Relaxed surfaces of GaHf3N2 (P63/mmc)

Miller indices refer to the conventional cell with roughly a = 3.2 Å, c = 19.3 Å. A slab's termination, or an adsorbate's site, needn't be the most stable one. Unless it was free, the lattice is the bulk crystal's, which may come from another functional.

A (0001) slab (2 Ga, 6 Hf and 4 N atoms), relaxed in RPBE with the first 6 atoms held:
12
Lattice="3.2175 0 0 -1.6087 2.7864 0 0 0 32.3067" pbc="T T F"
Ga 0 0 6.228
Hf 1.609 0.929 8.462
N 0 1.858 9.831
Hf 0 0 11.136
N 1.609 0.929 12.441
Hf 0 1.858 13.785
Ga 0 0 16.034
Hf 0 1.858 18.27
N 1.609 0.929 19.606
Hf 0 0 20.923
N 0 1.858 22.207
Hf 1.609 0.929 23.567

A (0001) slab with S added as an adsorbate (8 Ga, 24 Hf, 16 N and 1 S atoms), relaxed in RPBE with the first 24 atoms held:
49
Lattice="6.4349 0 0 -3.2175 5.5728 0 0 0 32.3067" pbc="T T F"
Ga 0 0 6.228
Ga 3.217 0 6.228
Ga -1.609 2.786 6.228
Ga 1.609 2.786 6.228
Hf 1.609 0.929 8.462
Hf 4.826 0.929 8.462
Hf 0 3.715 8.462
Hf 3.217 3.715 8.462
N 0 1.858 9.831
N 3.217 1.858 9.831
N -1.609 4.644 9.831
N 1.609 4.644 9.831
Hf 0 0 11.136
Hf 3.217 0 11.136
Hf -1.609 2.786 11.136
Hf 1.609 2.786 11.136
N 1.609 0.929 12.441
N 4.826 0.929 12.441
N 0 3.715 12.441
N 3.217 3.715 12.441
Hf 0 1.858 13.785
Hf 3.217 1.858 13.785
Hf -1.609 4.644 13.785
Hf 1.609 4.644 13.785
Ga 0 0 16.027
Ga 3.217 0.003 16.026
Ga 1.611 2.785 16.026
Ga 4.824 2.785 16.026
Hf 0 1.859 18.267
Hf 3.217 1.858 18.261
Hf -1.608 4.643 18.267
Hf 1.608 4.643 18.267
N 1.604 0.926 19.588
N 4.83 0.926 19.588
N 0 3.715 19.587
N 3.217 3.72 19.588
Hf 0 0 20.925
Hf 3.217 0.01 20.881
Hf 1.617 2.781 20.881
Hf 4.817 2.781 20.881
N 0 1.849 22.213
N 3.218 1.858 22.182
N -1.616 4.648 22.213
N 1.615 4.648 22.213
Hf 0 3.715 23.483
Hf 1.648 0.951 23.574
Hf 4.786 0.951 23.573
Hf 3.217 3.669 23.573
S 0.001 0.001 25.298

A (0001) slab with S added as an adsorbate (8 Ga, 24 Hf, 16 N and 1 S atoms), relaxed in RPBE with the first 24 atoms held:
49
Lattice="6.4349 0 0 -3.2175 5.5728 0 0 0 32.3067" pbc="T T F"
Ga 0 0 6.228
Ga 3.217 0 6.228
Ga -1.609 2.786 6.228
Ga 1.609 2.786 6.228
Hf 1.609 0.929 8.462
Hf 4.826 0.929 8.462
Hf 0 3.715 8.462
Hf 3.217 3.715 8.462
N 0 1.858 9.831
N 3.217 1.858 9.831
N -1.609 4.644 9.831
N 1.609 4.644 9.831
Hf 0 0 11.136
Hf 3.217 0 11.136
Hf -1.609 2.786 11.136
Hf 1.609 2.786 11.136
N 1.609 0.929 12.441
N 4.826 0.929 12.441
N 0 3.715 12.441
N 3.217 3.715 12.441
Hf 0 1.858 13.785
Hf 3.217 1.858 13.785
Hf -1.609 4.644 13.785
Hf 1.609 4.644 13.785
Ga 0 0 16.026
Ga 3.217 0 16.027
Ga -1.609 2.786 16.026
Ga 1.609 2.786 16.026
Hf 0 1.858 18.261
Hf 3.217 1.861 18.26
Hf -1.612 4.642 18.26
Hf 1.612 4.642 18.26
N 1.617 0.924 19.588
N 4.818 0.924 19.588
N 0 3.725 19.588
N 3.217 3.715 19.59
Hf 0 0.001 20.892
Hf 3.217 0 20.938
Hf -1.608 2.786 20.892
Hf 1.608 2.786 20.892
N 0 1.858 22.202
N 3.217 1.866 22.177
N -1.616 4.64 22.177
N 1.616 4.64 22.177
Hf 3.217 3.715 23.469
Hf 1.604 0.932 23.601
Hf 4.831 0.932 23.601
Hf 0 3.71 23.601
S 0 1.858 25.367
